Relaxed surfaces of Na2SiO3 (Cmc21)

Miller indices refer to the conventional cell with roughly a = 10.4 Å, b = 6.0 Å, c = 4.8 Å. A slab's termination, or an adsorbate's site, needn't be the most stable one. Unless it was free, the lattice is the bulk crystal's, which may come from another functional.

A (110) slab (12 Na, 18 O and 6 Si atoms), relaxed in r2SCAN:
36
Lattice="4.7933 0 0 0 6.0694 0 0 0 30.6226" pbc="T T F"
Na 2.488 5.518 7.483
O 4.757 5.758 7.801
Si 0.231 0.413 9.197
O 4.773 1.987 9.305
Na 2.471 2.406 9.366
O 1.87 0.158 9.569
O 4.264 5.713 10.482
O 2.359 3.964 10.941
Si 2.647 5.536 10.883
Na 0.066 3.505 10.958
O 2.377 0.308 12.218
Na 0.062 0.471 12.662
Na 2.46 2.535 12.707
O 4.769 2.714 13.121
Na 2.455 5.583 14.397
Si 0.246 3.52 14.477
O 4.767 5.099 14.465
O 1.871 3.309 14.858
O 4.267 2.787 15.765
Si 2.643 2.575 16.146
Na 0.059 0.512 16.225
O 2.37 0.996 16.158
O 2.372 3.381 17.501
Na 0.064 3.56 17.916
Na 2.458 5.625 17.961
O 4.774 5.788 18.404
Si 0.25 0.56 19.74
O 4.755 2.131 19.681
Na 2.462 2.591 19.664
O 1.867 0.382 20.14
O 4.267 5.938 21.053
Na 0.074 3.689 21.257
O 2.377 4.109 21.318
Si 2.628 5.682 21.426
O 2.36 0.338 22.821
Na 0.091 0.577 23.14

A (112) slab (20 Na, 30 O and 10 Si atoms), relaxed in r2SCAN with the first 21 atoms held:
60
Lattice="6.0694 0 0 0.0087 11.5491 0 0 0 25.2797" pbc="T T F"
O 2.778 9.948 10.783
O 4.013 4.726 11.08
Na 0.506 10.606 11.126
O 0.261 3.349 11.158
Si 5.59 4.838 11.328
O 5.096 8.986 11.771
Na 2.533 3.177 11.881
Si 3.518 9.1 12.018
O 2.73 7.744 12.337
Na 5.588 1.596 12.602
Na 0.481 7.408 12.585
O 3.339 1.188 12.694
O 5.808 5.168 12.963
Na 3.537 5.826 13.306
O 3.3 10.118 13.339
O 0.983 11.496 13.26
Si 2.551 0.058 13.509
O 2.057 4.206 13.951
Na 5.572 9.946 14.061
Si 0.479 4.321 14.198
O 5.761 2.964 14.518
O 5.111 6.885 7.534
Na 2.245 1.069 7.732
Si 3.649 6.883 8.022
O 2.661 5.688 8.109
Na 0.453 5.208 8.182
O 3.322 10.823 8.35
Na 5.474 11.107 8.41
O 5.784 3.076 8.506
O 3.208 8.17 8.891
O 0.951 9.658 8.931
Na 3.659 3.76 8.999
Si 2.519 9.7 9.144
O 2.048 2.228 9.581
Na 5.741 8.001 9.659
Si 0.428 2.367 9.766
O 5.785 0.966 10.175
Na 3.518 0.682 10.466
O 0.272 5.981 10.495
Na 2.467 6.293 10.581
Na 3.561 2.649 14.611
O 0.301 7.911 14.785
Na 2.541 8.332 14.775
O 2.773 0.409 15.156
Na 0.357 0.984 15.519
O 0.277 5.323 15.528
O 4.018 6.69 15.466
Si 5.621 6.861 15.771
Na 2.535 5.16 16.12
O 5.07 10.863 16.079
Si 3.524 11.041 16.391
O 2.697 9.71 16.667
Na 0.508 9.368 16.918
O 3.426 3.216 16.955
Na 5.597 3.667 16.988
O 5.849 7.249 17.319
Si 2.546 1.995 17.383
O 1.005 2.083 17.473
O 3.286 0.602 17.648
Na 3.746 7.957 17.554

A (111) slab (12 Na, 18 O and 6 Si atoms), relaxed in r2SCAN with the first 12 atoms held:
36
Lattice="6.0694 0 0 3.039 7.1118 0 0 0 24.8161" pbc="T T F"
Na 2.533 5.831 10.951
O 2.769 0.946 11.371
Na 6.567 1.678 11.496
Na 5.588 4.547 12.123
O 3.339 4.187 12.335
O 5.087 0.333 12.607
Si 3.51 0.518 12.806
O 7.043 3.179 13.254
Si 2.551 3.361 13.457
O 5.761 6.437 13.526
O 3.292 1.892 13.752
Na 3.511 6.193 13.865
Na 2.092 2.719 7.609
O 5.993 4.058 7.746
Na 4.047 5.299 8.313
Na 5.464 1.661 8.684
O 3.289 1.263 8.799
O 2.174 4.324 9.179
Si 6.614 4.357 9.212
O 0.947 0.153 9.57
Si 2.538 0.286 9.823
O 6.237 5.882 9.873
O 5.882 3.329 10.231
Na 3.548 2.996 10.442
Na 5.584 1.878 14.465
O 2.789 4.219 14.908
Na 6.389 4.733 15.059
Na 2.597 0.57 15.85
O 0.306 0.251 15.952
O 5.009 3.286 16.09
Si 3.475 3.6 16.363
Si 8.588 6.208 16.625
O 7.046 6.184 16.664
O 2.531 2.483 16.941
O 3.368 5.023 17.274
Na 6.496 2.341 17.399
